Relaxed structures from a DFT study of a Si vacancy near the interface of Si3N4 on Si(001)

They can include metastable forms and reference structures, such as a clean host or a free molecule. Learned potentials proposed many of the starting structures, and made any amorphous part.

A periodic cell (H18N72Si162, charge +2), relaxed in r2SCAN:
252
Lattice="11.5491 0 0 0 11.5491 0 0.5542 0.4135 28.1478" pbc="T T T"
H 7.347 2.589 0.037
N 7.033 3.565 0.101
N 6.433 10.739 0.061
N 0.137 4.663 0.357
N 4.056 0.595 0.498
N 4.153 3.757 0.45
Si 3.118 2.401 0.72
Si 9.759 0.42 0.771
H 0.631 5.434 0.789
H 2.293 6.709 0.887
Si 9.67 8.506 0.935
Si 10.049 4.481 1.013
Si 5.763 3.844 1.228
Si 2.471 11.336 1.165
Si 5.625 0.022 1.384
Si 5.253 7.896 1.563
Si 2.97 7.389 2.028
Si 9.923 2.339 2.217
Si 9.797 6.407 2.294
Si 5.965 5.882 2.491
Si 9.646 10.216 2.476
Si 6.017 1.997 2.625
Si 2.219 1.692 2.672
Si 2.189 9.539 2.654
Si 5.694 9.796 2.894
Si 0.179 2.202 3.735
Si 8.052 2.167 3.763
Si 4.001 6.081 3.817
Si 7.93 6.067 3.783
Si 0.101 9.956 3.773
Si 7.817 9.927 3.924
Si 4.099 1.988 4.014
Si 11.402 6.189 3.976
Si 3.873 9.868 4.262
Si 0.188 4.139 5.103
Si 3.939 4.082 5.136
Si 7.923 4.109 5.117
Si 0.179 0.301 5.194
Si 7.859 7.949 5.21
Si 0.163 8.075 5.239
Si 7.902 0.302 5.259
Si 4.02 7.85 5.384
Si 4.021 0.244 5.529
Si 5.939 4.121 6.467
Si 9.803 4.113 6.532
Si 9.825 0.24 6.611
Si 2.057 4.111 6.553
Si 2.058 7.921 6.648
Si 5.981 7.921 6.643
Si 9.757 7.943 6.606
Si 2.016 0.271 6.697
Si 6.024 0.253 6.71
Si 5.947 2.244 7.943
Si 9.816 2.202 7.931
Si 5.961 5.976 7.939
Si 9.81 6.003 7.944
Si 2.036 2.224 7.98
Si 2.053 5.993 7.966
Si 2.075 9.841 7.996
Si 5.989 9.832 8.008
Si 9.806 9.851 7.991
Si 4.002 2.212 9.29
Si 7.884 2.23 9.296
Si 4.011 6.002 9.286
Si 7.872 5.983 9.311
Si 11.71 5.983 9.344
Si 4.025 9.824 9.321
Si 11.69 2.208 9.356
Si 7.884 9.806 9.375
Si 11.723 9.796 9.371
Si 4.014 0.239 10.595
Si 11.719 0.228 10.631
Si 7.882 0.259 10.605
Si 3.996 4.115 10.682
Si 7.878 4.112 10.725
Si 11.714 4.11 10.749
Si 4.012 7.887 10.702
Si 7.866 7.858 10.738
Si 11.727 7.861 10.755
Si 5.94 0.267 11.926
Si 2.103 0.241 11.962
Si 5.907 4.12 12.046
Si 9.793 11.721 11.963
Si 2.109 4.115 12.1
Si 9.795 4.108 12.097
Si 9.791 7.812 12.106
Si 2.118 7.859 12.126
Si 5.913 7.858 12.101
Si 9.806 2.094 13.272
Si 5.876 2.161 13.32
Si 9.788 9.79 13.341
Si 2.071 9.884 13.327
Si 5.971 9.9 13.272
Si 2.142 2.135 13.355
Si 5.876 5.94 13.563
Si 9.799 5.948 13.597
Si 2.139 5.958 13.607
Si 7.85 2.041 14.528
Si 11.725 2.039 14.598
Si 4.041 10.035 14.573
Si 7.857 9.753 14.668
Si 11.701 9.793 14.705
Si 4.018 2.209 14.795
Si 7.806 5.862 14.919
Si 11.759 5.938 14.988
Si 4.022 5.939 15.12
Si 7.849 11.729 15.91
Si 4.117 8.228 15.973
Si 11.637 11.732 16.017
Si 4.005 0.287 16.124
Si 7.867 3.758 16.077
Si 11.715 3.802 16.1
Si 7.762 7.879 16.141
Si 11.836 7.989 16.238
Si 3.992 3.812 16.577
H 9.606 9.792 17.132
Si 9.677 0.677 17.282
Si 9.794 3.152 17.279
Si 9.735 8.302 17.295
Si 2.355 8.671 17.4
Si 6.026 11.698 17.37
Si 1.986 11.777 17.402
Si 5.9 8.531 17.47
Si 6.17 3.22 17.634
Si 1.805 3.301 17.73
N 6.071 10.136 18.173
N 2.103 10.234 18.261
N 6.289 1.546 18.429
N 1.621 1.632 18.479
N 2.765 7.425 18.556
N 5.647 7.375 18.746
H 6.388 6.683 18.829
N 9.805 3.976 18.877
N 6.649 4.324 18.945
N 1.335 4.509 18.941
H 11.577 7.169 18.901
H 6.8 10.102 18.897
N 4.016 5.083 19.442
Si 4.176 6.817 19.414
N 11.123 9.869 19.44
Si 9.919 11.136 19.4
Si 1.347 7.314 19.545
Si 9.817 8.691 19.602
Si 8.222 4.042 19.667
Si 11.332 4.228 19.757
Si 1.235 10.124 19.791
Si 0.777 1.352 20.045
N 8.739 10.051 20.117
N 10.664 0.853 20.227
Si 6.413 1.659 20.186
Si 5.367 4.279 20.185
Si 2.47 4.869 20.266
H 10.041 1.636 20.395
N 7.814 2.591 20.611
N 1.623 8.712 20.57
N 5.087 2.672 20.656
N 0.514 2.908 20.666
N 1.739 6.306 20.818
N 1.581 11.514 20.795
H 3.984 10.189 20.853
N 9.29 7.727 20.969
H 6.1 8.609 21.039
N 8.382 5.017 21.085
N 4.157 7.14 21.201
N 10.949 5.048 21.265
N 5.969 0.515 21.46
Si 2.574 7.687 21.534
H 6.515 5.742 21.626
Si 8.329 9.17 21.573
N 5.772 5.056 21.684
Si 9.586 6.118 21.664
N 6.604 9.176 21.722
N 3.082 4.35 21.827
N 3.971 10.34 21.864
Si 11.249 3.475 22.044
Si 8.291 3.557 21.989
Si 4.868 1.759 22.096
Si 4.281 5.671 22.236
Si 2.641 11.427 22.201
Si 5.679 10.531 22.258
N 3.161 1.53 22.364
N 9.787 2.754 22.366
H 11.602 8.684 22.481
H 10.952 11.553 22.698
Si 2.492 3.071 22.831
N 11.298 7.913 23.067
N 2.408 7.96 23.138
N 0.81 3.036 23.232
N 8.93 9.476 23.217
N 9.268 6.377 23.397
N 5.485 2.035 23.717
N 8.004 3.765 23.717
N 2.057 10.734 23.748
N 10.842 11.467 23.71
N 8.224 0.898 23.787
Si 9.79 8.03 23.811
Si 9.115 2.368 23.877
N 4.222 5.888 23.963
Si 1.083 7.341 23.951
N 6.007 10.796 23.992
Si 9.195 11.023 24.113
N 1.329 5.709 24.207
Si 2.633 9.171 24.297
Si 6.593 0.861 24.353
N 3.078 3.466 24.38
H 4.398 7.862 24.369
Si 8.418 5.282 24.473
H 0.589 5.222 24.702
N 4.262 8.801 24.742
Si 0.728 11.415 24.66
Si 11.989 2.661 24.84
Si 2.828 5.129 24.798
N 7.06 6.235 24.919
Si 4.495 2.724 24.976
Si 5.52 5.55 25.036
N 10.278 2.457 25.065
N 1.381 8.368 25.331
Si 5.544 9.736 25.292
N 1.285 1.331 25.396
N 10.044 8.327 25.552
N 5.262 4.03 25.788
N 8.785 10.805 25.806
N 9.2 4.874 25.995
N 6.631 1.026 26.105
N 3.977 1.474 26.052
N 12.001 3.887 26.054
N 11.79 10.639 26.061
Si 11.612 8.957 26.223
Si 10.317 3.637 26.272
N 6.958 8.809 26.274
Si 8.791 9.203 26.333
Si 6.79 7.021 26.46
N 2.853 5.204 26.554
N 5.233 6.414 26.624
Si 2.38 1.415 26.692
N 4.843 10.483 26.667
H 3.9 10.154 26.834
Si 5.139 0.596 26.909
Si 8.027 11.94 26.966
Si 4.483 4.955 27.081
Si 1.574 4.289 27.26
H 10.133 3.188 27.648
N 2.361 2.809 27.73
Si 8.728 5.121 27.667
N 7.874 6.592 27.683
Si 11.976 10.979 27.733
N 2.094 11.621 27.84
N 9.067 1.259 27.888
N 11.556 9.204 27.989
H 8.37 7.359 28.12
N 8.773 9.092 28.066
Si 7.024 9.437 28.117

A periodic cell (H18N72Si162, charge +1, net moment 1 μB), relaxed in r2SCAN:
252
Lattice="11.5491 0 0 0 11.5491 0 0.5542 0.4135 28.1478" pbc="T T T"
Si 6.599 8.939 0.012
N 6.846 3.539 0.055
N 6.658 10.626 0.104
N 11.525 4.842 0.234
H 0.306 5.782 0.423
N 4.282 0.138 0.484
N 3.959 3.666 0.536
Si 9.773 0.426 0.758
Si 2.713 2.492 1.01
Si 9.961 4.519 1.015
Si 9.738 8.45 0.952
Si 2.647 0.1 1.08
Si 5.62 3.771 1.252
Si 2.838 8.062 1.362
Si 5.741 11.408 1.374
Si 5.217 7.914 1.543
Si 9.983 2.359 2.193
Si 9.764 6.405 2.356
Si 5.836 5.857 2.474
Si 9.643 10.217 2.451
Si 5.965 1.923 2.599
Si 2.152 6.184 2.589
Si 2.19 9.958 2.653
Si 5.76 9.728 2.939
Si 7.846 6.101 3.735
Si 8.04 2.193 3.761
Si 0.121 6.223 3.765
Si 0.088 10.019 3.773
Si 3.952 2.132 3.885
Si 0.124 2.304 3.858
Si 4.012 5.952 3.965
Si 7.857 9.904 3.956
Si 3.89 9.892 4.239
Si 7.91 4.145 5.101
Si 0.156 4.251 5.133
Si 0.171 0.349 5.198
Si 7.895 0.324 5.238
Si 7.849 7.939 5.231
Si 0.14 8.084 5.189
Si 3.993 4.035 5.267
Si 3.935 0.338 5.403
Si 3.967 7.868 5.371
Si 5.99 4.104 6.536
Si 9.788 4.157 6.537
Si 5.966 0.323 6.631
Si 9.801 0.281 6.62
Si 2.042 4.124 6.577
Si 2.011 7.946 6.629
Si 5.948 7.948 6.623
Si 9.78 7.961 6.579
Si 2.004 0.292 6.696
Si 9.796 2.244 7.93
Si 5.946 6.011 7.945
Si 2.019 2.239 7.993
Si 5.96 2.24 7.975
Si 2.042 6.021 7.967
Si 9.794 6.043 7.954
Si 2.054 9.859 7.989
Si 5.942 9.885 7.953
Si 9.785 9.866 7.97
Si 3.993 2.224 9.296
Si 7.889 2.229 9.324
Si 3.997 6.024 9.288
Si 7.861 6.021 9.314
Si 11.698 6.001 9.345
Si 4.007 9.848 9.31
Si 7.851 9.847 9.338
Si 11.672 2.222 9.361
Si 11.7 9.818 9.361
Si 11.699 0.242 10.636
Si 4.003 0.253 10.6
Si 7.873 0.265 10.619
Si 3.987 4.134 10.683
Si 7.864 4.138 10.721
Si 4.003 7.911 10.699
Si 7.842 7.9 10.728
Si 11.705 4.128 10.751
Si 11.714 7.882 10.75
Si 5.931 0.278 11.934
Si 9.784 0.176 11.977
Si 2.091 0.254 11.963
Si 5.9 4.134 12.049
Si 2.102 4.127 12.102
Si 9.784 4.121 12.095
Si 9.774 7.837 12.097
Si 2.107 7.878 12.123
Si 5.902 7.88 12.104
Si 9.796 2.107 13.276
Si 5.87 2.174 13.324
Si 2.064 9.897 13.332
Si 5.963 9.916 13.282
Si 2.135 2.146 13.359
Si 9.783 9.8 13.355
Si 2.132 5.973 13.604
Si 5.87 5.955 13.563
Si 9.787 5.965 13.591
Si 7.844 2.051 14.536
Si 11.719 2.048 14.601
Si 4.035 10.044 14.579
Si 7.851 9.764 14.677
Si 11.698 9.8 14.714
Si 4.014 2.218 14.799
Si 7.8 5.872 14.921
Si 11.752 5.948 14.985
Si 4.017 5.949 15.12
Si 7.847 11.74 15.921
Si 4.119 8.236 15.977
Si 11.637 11.74 16.024
Si 4.006 0.296 16.129
Si 7.866 3.768 16.085
Si 11.715 3.811 16.104
Si 7.762 7.888 16.147
Si 11.838 7.993 16.244
Si 3.992 3.819 16.582
H 9.605 9.793 17.147
Si 9.678 0.682 17.292
Si 9.796 3.16 17.285
Si 9.738 8.303 17.302
Si 2.361 8.67 17.406
Si 6.025 11.706 17.381
Si 1.99 11.78 17.406
Si 5.901 8.536 17.476
Si 6.172 3.228 17.646
Si 1.809 3.304 17.736
N 6.072 10.142 18.182
N 2.113 10.237 18.264
N 6.284 1.554 18.442
N 1.628 1.632 18.485
N 2.776 7.42 18.559
H 6.399 6.693 18.839
N 5.653 7.378 18.752
N 9.811 3.986 18.882
H 11.587 7.163 18.904
H 6.811 10.108 18.896
N 6.654 4.327 18.96
N 1.343 4.511 18.95
N 4.026 5.077 19.45
Si 4.186 6.811 19.422
N 11.137 9.865 19.439
Si 9.931 11.13 19.404
Si 1.358 7.309 19.548
Si 9.832 8.683 19.609
Si 8.231 4.045 19.677
Si 11.338 4.229 19.765
Si 1.248 10.124 19.795
Si 0.787 1.347 20.052
N 8.757 10.043 20.124
N 10.675 0.844 20.234
Si 6.423 1.663 20.201
Si 5.377 4.28 20.204
Si 2.479 4.867 20.277
H 10.052 1.626 20.406
N 7.83 2.591 20.613
N 1.636 8.709 20.566
N 5.108 2.676 20.693
N 0.514 2.904 20.663
N 1.75 6.306 20.824
H 4.01 10.21 20.843
N 1.594 11.51 20.806
N 9.311 7.719 20.979
H 6.149 8.623 20.992
N 8.392 5.016 21.098
N 4.169 7.131 21.207
N 10.957 5.043 21.277
N 5.994 0.516 21.471
Si 2.59 7.688 21.533
H 6.518 5.756 21.639
Si 8.357 9.164 21.586
N 5.784 5.06 21.697
Si 9.597 6.112 21.685
N 6.631 9.164 21.71
N 3.092 4.344 21.833
N 3.998 10.342 21.857
Si 11.255 3.465 22.047
Si 8.299 3.555 21.998
Si 4.89 1.748 22.131
Si 2.665 11.421 22.213
Si 4.29 5.662 22.253
Si 5.712 10.521 22.252
N 3.178 1.526 22.363
N 9.792 2.752 22.379
H 11.613 8.65 22.455
H 11.018 11.522 22.737
Si 2.507 3.06 22.837
N 11.323 7.888 23.058
N 2.428 7.985 23.13
N 0.822 3.018 23.224
N 8.97 9.467 23.222
N 9.266 6.368 23.423
N 7.994 3.753 23.72
N 10.895 11.454 23.748
N 8.248 0.88 23.809
N 5.472 1.98 23.78
Si 9.827 8.017 23.823
N 2.112 10.748 23.778
Si 9.114 2.362 23.89
Si 1.118 7.352 23.95
N 4.229 5.865 23.979
N 6.074 10.757 23.966
Si 9.241 11.012 24.133
N 1.358 5.714 24.164
H 4.457 7.835 24.227
Si 2.694 9.168 24.309
Si 6.619 0.819 24.39
N 3.091 3.45 24.385
Si 8.388 5.27 24.496
H 0.597 5.218 24.618
N 4.333 8.738 24.678
Si 0.788 11.435 24.707
Si 11.978 2.676 24.834
Si 2.828 5.114 24.794
N 7.028 6.217 24.947
Si 4.489 2.709 25.035
N 10.274 2.452 25.075
Si 5.493 5.535 25.096
Si 5.606 9.68 25.242
N 1.433 8.367 25.335
N 1.296 1.378 25.435
N 10.118 8.315 25.548
N 5.239 4.017 25.84
N 8.837 10.767 25.814
N 11.965 3.967 25.968
N 9.133 4.837 26.03
N 6.643 0.954 26.135
N 11.871 10.645 26.105
N 3.961 1.579 26.225
Si 11.677 8.964 26.247
Si 10.306 3.648 26.272
N 7.01 8.758 26.278
Si 8.844 9.157 26.328
N 2.822 5.199 26.546
Si 6.77 6.991 26.505
N 4.84 10.477 26.505
N 5.214 6.367 26.695
Si 2.331 1.521 26.788
Si 5.125 0.54 26.918
H 4.096 9.967 26.96
Si 8.077 11.897 26.98
Si 4.422 4.898 27.143
Si 1.464 4.399 27.23
H 10.233 3.229 27.667
Si 8.614 5.054 27.702
N 7.826 6.554 27.744
N 9.118 1.293 27.837
Si 12.045 10.992 27.784
N 2.089 2.923 27.865
N 2.129 11.711 27.883
N 8.876 8.967 28.043
N 11.633 9.195 28.016
H 7.687 2.974 28.1
H 8.446 7.297 28.058
H 2.951 8.513 28.089

A periodic cell (H18N72Si162, charge +1, net moment 1 μB), relaxed in r2SCAN:
252
Lattice="11.5491 0 0 0 11.5491 0 0.5542 0.4135 28.1478" pbc="T T T"
N 1.482 2.371 0.04
H 7.302 2.566 0.016
Si 6.578 8.957 0.003
N 6.991 3.54 0.064
N 6.608 10.642 0.119
N 0.069 4.795 0.427
H 0.27 5.789 0.37
N 4.188 0.141 0.566
N 4.132 4.117 0.643
Si 9.771 0.423 0.766
Si 9.716 8.446 0.942
Si 9.969 4.52 1.048
Si 5.695 3.847 1.185
Si 2.567 11.428 1.159
Si 2.917 7.903 1.255
Si 5.689 11.428 1.394
Si 5.275 7.866 1.541
Si 1.934 2.023 1.8
Si 9.843 2.357 2.211
Si 9.763 6.418 2.373
Si 5.969 1.957 2.529
Si 5.95 5.846 2.51
Si 9.639 10.192 2.457
Si 2.216 6.217 2.65
Si 2.183 9.688 2.643
Si 5.752 9.705 2.931
Si 0.223 2.252 3.524
Si 3.875 2.131 3.589
Si 7.966 2.185 3.721
Si 0.135 6.154 3.736
Si 0.092 9.934 3.747
Si 7.897 6.122 3.797
Si 4.1 5.911 3.966
Si 7.845 9.898 3.952
Si 3.879 9.836 4.222
Si 0.194 4.128 5.015
Si 0.201 0.352 5.059
Si 7.914 4.12 5.092
Si 7.886 0.328 5.211
Si 3.913 0.369 5.244
Si 3.994 3.937 5.171
Si 0.16 8.029 5.181
Si 7.875 7.952 5.263
Si 3.988 7.833 5.383
Si 5.922 0.312 6.543
Si 9.839 0.272 6.522
Si 2.055 4.08 6.496
Si 5.972 4.061 6.48
Si 9.838 4.098 6.456
Si 2.012 0.29 6.588
Si 2.024 7.917 6.622
Si 5.964 7.92 6.631
Si 9.808 7.929 6.582
Si 2.029 2.208 7.934
Si 5.955 2.204 7.93
Si 9.817 2.208 7.881
Si 2.048 5.968 7.923
Si 5.942 5.957 7.915
Si 9.814 5.98 7.906
Si 2.067 9.87 7.931
Si 5.932 9.891 7.908
Si 9.821 9.874 7.918
Si 3.994 2.203 9.256
Si 7.896 2.198 9.267
Si 11.687 2.2 9.318
Si 3.996 5.997 9.258
Si 7.873 5.975 9.266
Si 11.707 5.973 9.312
Si 4.007 9.841 9.275
Si 7.865 9.841 9.274
Si 11.718 9.817 9.325
Si 4.007 0.241 10.575
Si 7.881 0.246 10.584
Si 11.713 0.233 10.614
Si 3.987 4.106 10.655
Si 7.868 4.1 10.686
Si 11.712 4.1 10.721
Si 4.003 7.896 10.659
Si 7.853 7.881 10.664
Si 11.724 7.871 10.707
Si 2.099 0.244 11.948
Si 5.938 0.264 11.908
Si 5.904 4.114 12.02
Si 9.789 11.714 11.952
Si 2.105 4.111 12.079
Si 9.787 4.101 12.067
Si 9.777 7.825 12.058
Si 2.112 7.866 12.094
Si 5.912 7.866 12.058
Si 2.138 2.137 13.346
Si 9.797 2.094 13.262
Si 5.873 2.16 13.306
Si 9.785 9.788 13.33
Si 2.067 9.884 13.313
Si 5.967 9.897 13.254
Si 5.876 5.945 13.531
Si 2.134 5.962 13.579
Si 9.789 5.953 13.56
Si 7.842 2.048 14.533
Si 11.723 2.044 14.594
Si 4.04 10.03 14.567
Si 7.85 9.756 14.663
Si 11.7 9.79 14.699
Si 4.017 2.211 14.791
Si 7.802 5.864 14.904
Si 11.753 5.94 14.966
Si 4.021 5.941 15.098
Si 7.847 11.734 15.915
Si 4.116 8.224 15.97
Si 11.636 11.734 16.012
Si 4.008 0.288 16.118
Si 7.863 3.763 16.089
Si 11.713 3.808 16.101
Si 7.764 7.88 16.135
Si 11.837 7.986 16.232
Si 3.992 3.816 16.578
H 9.607 9.791 17.127
Si 9.681 0.68 17.287
Si 9.797 3.16 17.293
Si 9.739 8.302 17.299
Si 2.361 8.663 17.408
Si 6.023 11.705 17.392
Si 1.988 11.777 17.41
Si 5.897 8.524 17.474
Si 6.167 3.225 17.664
Si 1.803 3.303 17.745
N 6.07 10.133 18.174
N 2.109 10.232 18.262
N 6.272 1.549 18.46
N 1.622 1.629 18.486
N 2.77 7.415 18.562
N 5.642 7.37 18.75
N 9.813 3.97 18.896
H 6.394 6.693 18.853
H 11.586 7.167 18.905
H 6.783 10.097 18.913
N 6.65 4.321 18.976
N 1.336 4.497 18.965
Si 4.178 6.808 19.438
N 11.138 9.871 19.437
Si 9.933 11.137 19.407
N 4.02 5.073 19.468
Si 1.354 7.307 19.556
Si 9.83 8.691 19.61
Si 8.229 4.036 19.693
Si 11.338 4.214 19.795
Si 1.248 10.125 19.805
Si 0.793 1.349 20.071
N 8.755 10.053 20.119
N 10.678 0.855 20.226
Si 6.414 1.667 20.232
Si 5.373 4.286 20.233
Si 2.473 4.858 20.299
H 10.056 1.629 20.435
N 7.832 2.584 20.629
N 1.634 8.708 20.572
N 5.105 2.684 20.723
N 0.533 2.9 20.705
N 1.742 6.303 20.83
N 1.601 11.511 20.813
H 4.005 10.213 20.874
N 9.308 7.728 20.974
H 6.127 8.616 21.048
N 8.394 5.01 21.105
N 4.158 7.135 21.219
N 10.958 5.035 21.299
N 5.989 0.533 21.51
Si 2.578 7.686 21.549
Si 8.356 9.18 21.591
N 5.769 5.072 21.725
H 6.503 5.768 21.68
Si 9.595 6.118 21.688
N 6.63 9.187 21.727
N 3.077 4.346 21.86
N 3.993 10.352 21.887
Si 8.315 3.548 22.015
Si 11.269 3.462 22.095
Si 4.886 1.767 22.177
Si 2.661 11.433 22.239
Si 4.266 5.664 22.287
Si 5.707 10.537 22.287
N 3.172 1.537 22.39
N 9.804 2.735 22.392
H 11.635 8.66 22.492
H 11.018 11.578 22.771
Si 2.507 3.068 22.886
N 11.326 7.888 23.073
N 2.412 7.974 23.147
N 8.981 9.495 23.217
N 0.826 3.025 23.289
N 9.258 6.394 23.407
N 8.02 3.77 23.731
N 5.454 2.005 23.83
Si 9.821 8.033 23.818
N 2.089 10.761 23.795
N 10.89 11.498 23.78
N 8.242 0.915 23.856
Si 9.136 2.383 23.922
N 4.183 5.867 24.003
Si 1.11 7.34 23.984
N 6.069 10.785 23.994
Si 9.235 11.039 24.151
N 1.329 5.71 24.284
H 4.428 7.844 24.307
Si 2.671 9.18 24.314
Si 6.605 0.849 24.432
N 3.084 3.451 24.433
Si 8.401 5.298 24.491
N 4.311 8.783 24.682
H 0.583 5.267 24.814
Si 0.781 11.458 24.751
Si 12.026 2.687 24.924
Si 2.812 5.096 24.894
N 7.031 6.227 24.925
N 10.306 2.506 25.096
Si 4.489 2.748 25.116
Si 5.477 5.566 25.093
N 1.42 8.378 25.35
Si 5.579 9.718 25.269
N 1.312 1.37 25.535
N 10.093 8.321 25.546
N 8.813 10.78 25.822
N 5.254 4.07 25.878
N 9.21 4.915 25.999
N 11.817 10.64 26.115
N 6.612 0.973 26.178
N 12.023 3.903 26.152
Si 11.649 8.961 26.244
N 3.942 1.637 26.318
Si 10.326 3.681 26.307
N 6.994 8.795 26.276
Si 8.824 9.171 26.325
Si 6.752 7.025 26.465
N 4.815 10.512 26.539
N 5.168 6.486 26.595
N 2.837 5.11 26.652
Si 2.333 1.501 26.937
H 3.999 10.045 26.909
Si 5.088 0.573 26.992
Si 8.046 11.901 26.992
Si 4.482 5.006 27.228
Si 1.548 4.288 27.445
H 10.07 3.237 27.674
Si 8.671 5.104 27.666
N 7.804 6.564 27.704
N 9.118 1.261 27.844
Si 12.033 10.955 27.79
N 2.136 11.58 27.881
H 2.939 8.389 28.02
N 8.855 8.987 28.043
N 11.618 9.162 28.017
H 8.373 7.316 28.08
